Relaxed crystal structures

GaSe (P-6m2), relaxed in HSE06:
{"group": "P-6m2", "cell": {"a": 3.782, "c": 17.707}, "sites": [["Ga", "2g", 0, 0, 0.0693], ["Ga", "2h", "1/3", "2/3", 0.4307], ["Se", "2h", "1/3", "2/3", 0.1343], ["Se", "2i", "2/3", "1/3", 0.3658]]}

GaSe (P-6m2), relaxed in r2SCAN:
{"group": "P-6m2", "cell": {"a": 3.773, "c": 16.683}, "sites": [["Ga", "2g", 0, 0, 0.0731], ["Ga", "2h", "1/3", "2/3", 0.4269], ["Se", "2h", "1/3", "2/3", 0.1422], ["Se", "2i", "2/3", "1/3", 0.3578]]}

Ga2Se3 (Cc), relaxed in HSE06:
{"group": "Cc", "cell": {"a": 11.858, "b": 6.801, "c": 7.411, "beta": 120.81}, "sites": [["Ga", "4a", 0, 0.0641, 0], ["Ga", "4a", 0.3397, 0.0965, 0.0098], ["Se", "4a", 0.1376, 0.0956, 0.3848], ["Se", "4a", 0.4728, 0.0862, 0.3945], ["Se", "4a", 0.7954, 0.0898, 0.3599]]}

Ga2Se3 (C2/m), relaxed in HSE06:
{"group": "C2/m", "cell": {"a": 16.606, "b": 3.832, "c": 7.386, "beta": 102.57}, "sites": [["Ga", "4i", 0.0866, 0, 0.8051], ["Ga", "4i", 0.3384, 0, 0.6843], ["Se", "4i", 0.1812, 0, 0.1046], ["Se", "4i", 0.4998, 0, 0.2544], ["Se", "4i", 0.8283, 0, 0.4358]]}

Ga2Se3 (C222), relaxed in HSE06:
{"group": "C222", "cell": {"a": 16.284, "b": 5.456, "c": 5.615}, "sites": [["Ga", "2a", 0, 0, 0], ["Ga", "2c", 0.5, 0, 0.5], ["Ga", "4e", 0.3231, 0, 0], ["Se", "8l", 0.0894, 0.2355, 0.264], ["Se", "4k", 0.25, 0.25, 0.732]]}

Ga2Se3 (C2221), relaxed in HSE06:
{"group": "C222_1", "cell": {"a": 16.33, "b": 5.62, "c": 5.467}, "sites": [["Ga", "4a", 0.0725, 0, 0], ["Ga", "4a", 0.7507, 0, 0], ["Se", "8c", 0.1611, 0.2616, 0.2599], ["Se", "4b", 0, 0.7318, 0.25]]}
